Relaxed structures from a DFT study of SiCl4 adsorbed on bare Mo(110)

They can include metastable forms and reference structures, such as a clean host or a free molecule. Learned potentials proposed many of the starting structures, and made any amorphous part.

A slab (Cl4Mo64Si), relaxed in r2SCAN+rVV10 with the first 32 atoms held:
69
Lattice="10.8912 0 0 -3.6304 10.2683 0 0 0 28" pbc="T T F"
Mo 0.908 1.284 5
Mo 3.63 1.284 5
Mo 6.353 1.284 5
Mo 9.076 1.284 5
Mo 0 3.851 5
Mo 2.723 3.851 5
Mo 5.446 3.851 5
Mo 8.168 3.851 5
Mo -0.908 6.418 5
Mo 1.815 6.418 5
Mo 4.538 6.418 5
Mo 7.261 6.418 5
Mo -1.815 8.985 5
Mo 0.908 8.985 5
Mo 3.63 8.985 5
Mo 6.353 8.985 5
Mo 0 0 7.223
Mo 2.723 0 7.223
Mo 5.446 0 7.223
Mo 8.168 0 7.223
Mo -0.908 2.567 7.223
Mo 1.815 2.567 7.223
Mo 4.538 2.567 7.223
Mo 7.261 2.567 7.223
Mo -1.815 5.134 7.223
Mo 0.908 5.134 7.223
Mo 3.63 5.134 7.223
Mo 6.353 5.134 7.223
Mo -2.723 7.701 7.223
Mo 0 7.701 7.223
Mo 2.723 7.701 7.223
Mo 5.446 7.701 7.223
Mo 6.35 1.286 9.447
Mo 8.168 3.849 9.445
Mo 0.001 3.85 9.45
Mo -0.911 6.42 9.448
Mo 1.816 6.417 9.45
Mo 0.908 8.986 9.445
Mo 0.905 1.283 9.456
Mo 3.629 1.28 9.459
Mo 9.081 1.278 9.455
Mo 2.724 3.85 9.462
Mo 5.448 3.853 9.459
Mo 4.538 6.42 9.456
Mo 7.255 6.425 9.463
Mo -1.824 8.988 9.463
Mo 3.637 8.981 9.455
Mo 6.363 8.978 9.468
Mo 0.003 0.018 11.644
Mo 2.744 0.012 11.572
Mo 5.445 0.001 11.59
Mo 8.141 0.019 11.554
Mo -0.911 2.586 11.572
Mo 1.821 2.58 11.587
Mo 4.542 2.564 11.597
Mo 7.259 2.567 11.59
Mo -1.807 5.112 11.569
Mo 0.908 5.134 11.592
Mo 3.619 5.124 11.587
Mo 6.349 5.109 11.572
Mo -2.701 7.685 11.626
Mo 0.023 7.701 11.569
Mo 2.703 7.697 11.572
Mo 5.429 7.691 11.644
Cl 10.787 0.206 14.387
Cl -2.362 7.448 14.383
Cl 5.217 7.727 14.386
Si 6.959 8.556 15.071
Cl 6.944 8.566 17.09

A slab (Cl4Mo64Si), relaxed in r2SCAN+rVV10 with the first 32 atoms held:
69
Lattice="10.8912 0 0 -3.6304 10.2683 0 0 0 28" pbc="T T F"
Mo 0.908 1.284 5
Mo 3.63 1.284 5
Mo 6.353 1.284 5
Mo 9.076 1.284 5
Mo 0 3.851 5
Mo 2.723 3.851 5
Mo 5.446 3.851 5
Mo 8.168 3.851 5
Mo -0.908 6.418 5
Mo 1.815 6.418 5
Mo 4.538 6.418 5
Mo 7.261 6.418 5
Mo -1.815 8.985 5
Mo 0.908 8.985 5
Mo 3.63 8.985 5
Mo 6.353 8.985 5
Mo 0 0 7.223
Mo 2.723 0 7.223
Mo 5.446 0 7.223
Mo 8.168 0 7.223
Mo -0.908 2.567 7.223
Mo 1.815 2.567 7.223
Mo 4.538 2.567 7.223
Mo 7.261 2.567 7.223
Mo -1.815 5.134 7.223
Mo 0.908 5.134 7.223
Mo 3.63 5.134 7.223
Mo 6.353 5.134 7.223
Mo -2.723 7.701 7.223
Mo 0 7.701 7.223
Mo 2.723 7.701 7.223
Mo 5.446 7.701 7.223
Mo 3.629 1.284 9.45
Mo 6.354 1.284 9.445
Mo 8.172 3.848 9.447
Mo -0.908 6.417 9.445
Mo -1.816 8.986 9.45
Mo 0.911 8.982 9.448
Mo 0.907 1.284 9.462
Mo 9.073 1.281 9.459
Mo 0.002 3.854 9.459
Mo 2.725 3.851 9.456
Mo 5.44 3.856 9.454
Mo 1.824 6.414 9.463
Mo 4.528 6.425 9.468
Mo 7.254 6.421 9.455
Mo 3.636 8.977 9.463
Mo 6.353 8.982 9.456
Mo 0.011 0.01 11.587
Mo 2.723 0 11.592
Mo 5.438 0.022 11.569
Mo 8.173 0.024 11.572
Mo 4.541 2.547 11.572
Mo 1.81 2.553 11.587
Mo 7.262 2.567 11.59
Mo 9.98 2.57 11.596
Mo -1.815 5.132 11.59
Mo 0.886 5.122 11.572
Mo 3.627 5.115 11.644
Mo 6.38 5.115 11.554
Mo -2.704 7.705 11.572
Mo -0.023 7.701 11.569
Mo 2.701 7.716 11.626
Mo 5.462 7.71 11.644
Cl 3.736 4.925 14.386
Cl 5.677 7.672 14.386
Cl 2.366 7.953 14.388
Si 3.937 6.843 15.072
Cl 3.955 6.83 17.091

A slab (Cl4Mo64Si), relaxed in r2SCAN+rVV10 with the first 32 atoms held:
69
Lattice="10.8912 0 0 -3.6304 10.2683 0 0 0 28" pbc="T T F"
Mo 0.908 1.284 5
Mo 3.63 1.284 5
Mo 6.353 1.284 5
Mo 9.076 1.284 5
Mo 0 3.851 5
Mo 2.723 3.851 5
Mo 5.446 3.851 5
Mo 8.168 3.851 5
Mo -0.908 6.418 5
Mo 1.815 6.418 5
Mo 4.538 6.418 5
Mo 7.261 6.418 5
Mo -1.815 8.985 5
Mo 0.908 8.985 5
Mo 3.63 8.985 5
Mo 6.353 8.985 5
Mo 0 0 7.223
Mo 2.723 0 7.223
Mo 5.446 0 7.223
Mo 8.168 0 7.223
Mo -0.908 2.567 7.223
Mo 1.815 2.567 7.223
Mo 4.538 2.567 7.223
Mo 7.261 2.567 7.223
Mo -1.815 5.134 7.223
Mo 0.908 5.134 7.223
Mo 3.63 5.134 7.223
Mo 6.353 5.134 7.223
Mo -2.723 7.701 7.223
Mo 0 7.701 7.223
Mo 2.723 7.701 7.223
Mo 5.446 7.701 7.223
Mo 3.655 1.304 9.413
Mo 5.432 3.844 9.435
Mo 0.004 3.873 9.424
Mo 2.721 3.857 9.447
Mo 4.534 6.411 9.441
Mo 7.254 6.391 9.435
Mo -1.823 8.99 9.433
Mo 3.602 8.979 9.438
Mo 0.889 1.302 9.454
Mo 6.361 1.293 9.452
Mo 9.09 1.272 9.464
Mo 8.171 3.848 9.475
Mo -0.933 6.419 9.472
Mo 1.792 6.429 9.473
Mo 0.91 8.983 9.482
Mo 6.353 8.983 9.464
Mo 2.709 0.088 11.547
Mo 5.417 0.013 11.643
Mo 8.184 -0.001 11.601
Mo 4.531 2.549 11.569
Mo 1.799 2.585 11.571
Mo 7.191 2.588 11.563
Mo 9.976 2.567 11.624
Mo -1.734 5.056 11.626
Mo 0.892 5.14 11.576
Mo 3.643 5.145 11.577
Mo 6.32 5.161 11.605
Mo 2.777 7.651 11.613
Mo 5.371 7.743 11.563
Mo 8.13 7.659 11.673
Mo -0.043 7.782 11.722
Mo -3.577 10.204 11.744
Si -1.847 9.127 13.417
Cl 9.508 0.983 13.549
Cl 7.772 5.892 13.516
Cl 1.65 8.578 13.572
Cl -1.803 8.969 15.467

A slab (Cl4Mo64Si), relaxed in rev-vdW-DF2 with the first 32 atoms held:
69
Lattice="10.9054 0 0 -3.6351 10.2817 0 0 0 28.0364" pbc="T T F"
Mo 0.909 1.286 5.007
Mo 3.635 1.286 5.007
Mo 6.361 1.286 5.007
Mo 9.088 1.286 5.007
Mo 0 3.856 5.007
Mo 2.727 3.856 5.007
Mo 5.453 3.856 5.007
Mo 8.179 3.856 5.007
Mo -0.909 6.426 5.007
Mo 1.817 6.426 5.007
Mo 4.544 6.426 5.007
Mo 7.27 6.426 5.007
Mo -1.817 8.997 5.007
Mo 0.909 8.997 5.007
Mo 3.635 8.997 5.007
Mo 6.361 8.997 5.007
Mo 0 0 7.232
Mo 2.727 0 7.232
Mo 5.453 0 7.232
Mo 8.179 0 7.232
Mo -0.909 2.57 7.232
Mo 1.817 2.57 7.232
Mo 4.544 2.57 7.232
Mo 7.27 2.57 7.232
Mo -1.817 5.141 7.232
Mo 0.909 5.141 7.232
Mo 3.635 5.141 7.232
Mo 6.361 5.141 7.232
Mo -2.727 7.711 7.232
Mo 0 7.711 7.232
Mo 2.727 7.711 7.232
Mo 5.453 7.711 7.232
Mo 0.906 1.284 9.466
Mo 3.633 1.282 9.469
Mo 6.358 1.288 9.458
Mo 9.095 1.28 9.465
Mo 0.002 3.856 9.461
Mo 2.727 3.855 9.471
Mo 5.455 3.858 9.469
Mo 8.178 3.853 9.456
Mo -0.913 6.429 9.459
Mo 1.818 6.424 9.461
Mo 4.544 6.429 9.466
Mo 7.264 6.433 9.475
Mo -1.827 9 9.474
Mo 0.911 8.998 9.456
Mo 3.642 8.991 9.465
Mo 6.372 8.989 9.477
Mo 2.748 0.013 11.586
Mo 5.452 0.001 11.603
Mo 8.153 0.018 11.565
Mo -0.911 2.589 11.587
Mo 1.823 2.584 11.603
Mo 4.547 2.568 11.61
Mo 7.269 2.571 11.603
Mo -1.81 5.119 11.582
Mo 0.91 5.14 11.605
Mo 3.624 5.131 11.603
Mo 6.357 5.116 11.586
Mo -2.706 7.697 11.64
Mo 0.023 7.711 11.582
Mo 2.708 7.707 11.587
Mo 0.004 0.018 11.657
Mo 5.436 7.701 11.658
Cl 10.801 0.227 14.359
Cl -2.356 7.453 14.354
Cl 5.206 7.733 14.359
Si 6.963 8.572 15.078
Cl 6.944 8.586 17.118

A slab (Cl4Mo64Si), relaxed in vdW-DF2 with the first 32 atoms held:
69
Lattice="11.1831 0 0 -3.7277 10.5435 0 0 0 28.7504" pbc="T T F"
Mo 0.932 1.318 5.134
Mo 3.727 1.318 5.134
Mo 6.523 1.318 5.134
Mo 9.319 1.318 5.134
Mo 0 3.954 5.134
Mo 2.796 3.954 5.134
Mo 5.592 3.954 5.134
Mo 8.387 3.954 5.134
Mo -0.932 6.59 5.134
Mo 1.864 6.59 5.134
Mo 4.66 6.59 5.134
Mo 7.456 6.59 5.134
Mo -1.864 9.226 5.134
Mo 0.932 9.226 5.134
Mo 3.727 9.226 5.134
Mo 6.523 9.226 5.134
Mo 0 0 7.417
Mo 2.796 0 7.417
Mo 5.592 0 7.417
Mo 8.387 0 7.417
Mo -0.932 2.636 7.417
Mo 1.864 2.636 7.417
Mo 4.66 2.636 7.417
Mo 7.456 2.636 7.417
Mo -1.864 5.272 7.417
Mo 0.932 5.272 7.417
Mo 3.727 5.272 7.417
Mo 6.523 5.272 7.417
Mo -2.796 7.907 7.417
Mo 0 7.907 7.417
Mo 2.796 7.907 7.417
Mo 5.592 7.907 7.417
Mo 0.93 1.315 9.713
Mo 3.727 1.317 9.711
Mo 6.521 1.319 9.708
Mo 9.319 1.318 9.709
Mo 0.001 3.953 9.709
Mo 2.796 3.954 9.712
Mo 5.592 3.955 9.711
Mo 8.387 3.954 9.708
Mo -0.931 6.589 9.707
Mo 1.864 6.589 9.709
Mo 4.661 6.593 9.713
Mo 7.456 6.591 9.712
Mo -1.865 9.225 9.712
Mo 0.932 9.226 9.708
Mo 3.728 9.226 9.709
Mo 6.524 9.225 9.715
Mo 0.001 0.007 11.906
Mo 2.802 0.003 11.893
Mo 5.59 0 11.899
Mo 8.378 0.006 11.885
Mo -0.933 2.643 11.892
Mo 1.865 2.64 11.899
Mo 4.66 2.636 11.9
Mo 7.454 2.637 11.899
Mo -1.862 5.267 11.893
Mo 0.932 5.272 11.9
Mo 3.725 5.269 11.899
Mo 6.523 5.265 11.894
Mo -2.789 7.902 11.896
Mo 0.005 7.908 11.893
Mo 2.79 7.906 11.892
Mo 5.585 7.904 11.905
Cl 11.014 0.221 15.54
Cl -2.492 7.713 15.643
Cl 5.344 8.012 15.551
Si 7.089 8.845 16.276
Cl 7.035 8.893 18.33

A slab (Cl4Mo64Si), relaxed in rev-vdW-DF2 with the first 32 atoms held:
69
Lattice="10.9054 0 0 -3.6351 10.2817 0 0 0 28.0364" pbc="T T F"
Mo 0.909 1.286 5.007
Mo 3.635 1.286 5.007
Mo 6.361 1.286 5.007
Mo 9.088 1.286 5.007
Mo 0 3.856 5.007
Mo 2.727 3.856 5.007
Mo 5.453 3.856 5.007
Mo 8.179 3.856 5.007
Mo -0.909 6.426 5.007
Mo 1.817 6.426 5.007
Mo 4.544 6.426 5.007
Mo 7.27 6.426 5.007
Mo -1.817 8.997 5.007
Mo 0.909 8.997 5.007
Mo 3.635 8.997 5.007
Mo 6.361 8.997 5.007
Mo 0 0 7.232
Mo 2.727 0 7.232
Mo 5.453 0 7.232
Mo 8.179 0 7.232
Mo -0.909 2.57 7.232
Mo 1.817 2.57 7.232
Mo 4.544 2.57 7.232
Mo 7.27 2.57 7.232
Mo -1.817 5.141 7.232
Mo 0.909 5.141 7.232
Mo 3.635 5.141 7.232
Mo 6.361 5.141 7.232
Mo -2.727 7.711 7.232
Mo 0 7.711 7.232
Mo 2.727 7.711 7.232
Mo 5.453 7.711 7.232
Mo 0.894 1.252 9.429
Mo -0.006 3.845 9.45
Mo 5.461 3.844 9.437
Mo 4.57 6.454 9.437
Mo -1.815 8.999 9.429
Mo 3.651 8.999 9.432
Mo 3.634 1.277 9.488
Mo 6.342 1.3 9.489
Mo 9.08 1.282 9.456
Mo 2.726 3.858 9.458
Mo 8.175 3.854 9.468
Mo -0.892 6.415 9.485
Mo 1.818 6.434 9.482
Mo 7.272 6.428 9.474
Mo 0.909 8.997 9.485
Mo 6.372 8.986 9.478
Mo 3.708 5.134 11.548
Mo 0.026 0.014 11.569
Mo 8.181 0.002 11.596
Mo 1.74 2.559 11.572
Mo 7.267 2.602 11.602
Mo 9.984 2.586 11.612
Mo -1.746 5.079 11.593
Mo 6.413 5.105 11.629
Mo -2.686 7.671 11.631
Mo -0.112 7.756 11.602
Mo 5.349 7.769 11.634
Mo 1.922 10.23 11.593
Mo 2.701 0.042 11.659
Mo 2.752 7.671 11.666
Mo 4.477 2.599 11.763
Mo 0.974 5.125 11.78
Si 2.726 3.866 13.412
Cl 6.681 6.845 13.527
Cl 4.3 0.708 13.562
Cl 1.155 7.014 13.572
Cl 2.748 3.868 15.49

A slab (Cl4Mo64Si), relaxed in vdW-DF2 with the first 32 atoms held:
69
Lattice="11.1831 0 0 -3.7277 10.5435 0 0 0 28.7504" pbc="T T F"
Mo 0.932 1.318 5.134
Mo 3.727 1.318 5.134
Mo 6.523 1.318 5.134
Mo 9.319 1.318 5.134
Mo 0 3.954 5.134
Mo 2.796 3.954 5.134
Mo 5.592 3.954 5.134
Mo 8.387 3.954 5.134
Mo -0.932 6.59 5.134
Mo 1.864 6.59 5.134
Mo 4.66 6.59 5.134
Mo 7.456 6.59 5.134
Mo -1.864 9.226 5.134
Mo 0.932 9.226 5.134
Mo 3.727 9.226 5.134
Mo 6.523 9.226 5.134
Mo 0 0 7.417
Mo 2.796 0 7.417
Mo 5.592 0 7.417
Mo 8.387 0 7.417
Mo -0.932 2.636 7.417
Mo 1.864 2.636 7.417
Mo 4.66 2.636 7.417
Mo 7.456 2.636 7.417
Mo -1.864 5.272 7.417
Mo 0.932 5.272 7.417
Mo 3.727 5.272 7.417
Mo 6.523 5.272 7.417
Mo -2.796 7.907 7.417
Mo 0 7.907 7.417
Mo 2.796 7.907 7.417
Mo 5.592 7.907 7.417
Mo 0.916 1.283 9.669
Mo 3.722 1.31 9.737
Mo 6.501 1.333 9.735
Mo 9.309 1.314 9.698
Mo -0.004 3.941 9.691
Mo 5.601 3.945 9.684
Mo 2.796 3.956 9.705
Mo 8.384 3.951 9.709
Mo -0.911 6.577 9.729
Mo 1.866 6.599 9.731
Mo 4.688 6.62 9.68
Mo 7.457 6.593 9.724
Mo -1.861 9.226 9.674
Mo 0.933 9.226 9.734
Mo 3.743 9.227 9.67
Mo 6.534 9.214 9.723
Mo 0.044 0.017 11.859
Mo 8.387 0.003 11.892
Mo 1.784 2.631 11.882
Mo 10.237 2.648 11.904
Mo 7.445 2.683 11.896
Mo -1.787 5.197 11.883
Mo 6.585 5.219 11.927
Mo 3.802 5.25 11.851
Mo -2.733 7.858 11.932
Mo -0.142 7.949 11.899
Mo 5.457 7.984 11.938
Mo 1.993 10.493 11.886
Mo 2.752 0.05 11.955
Mo 2.842 7.869 11.964
Mo 4.582 2.683 12.067
Mo 0.999 5.236 12.082
Si 2.792 3.966 13.744
Cl 4.428 0.677 13.946
Cl 6.823 7.05 13.907
Cl 1.173 7.245 13.953
Cl 2.804 3.965 15.853
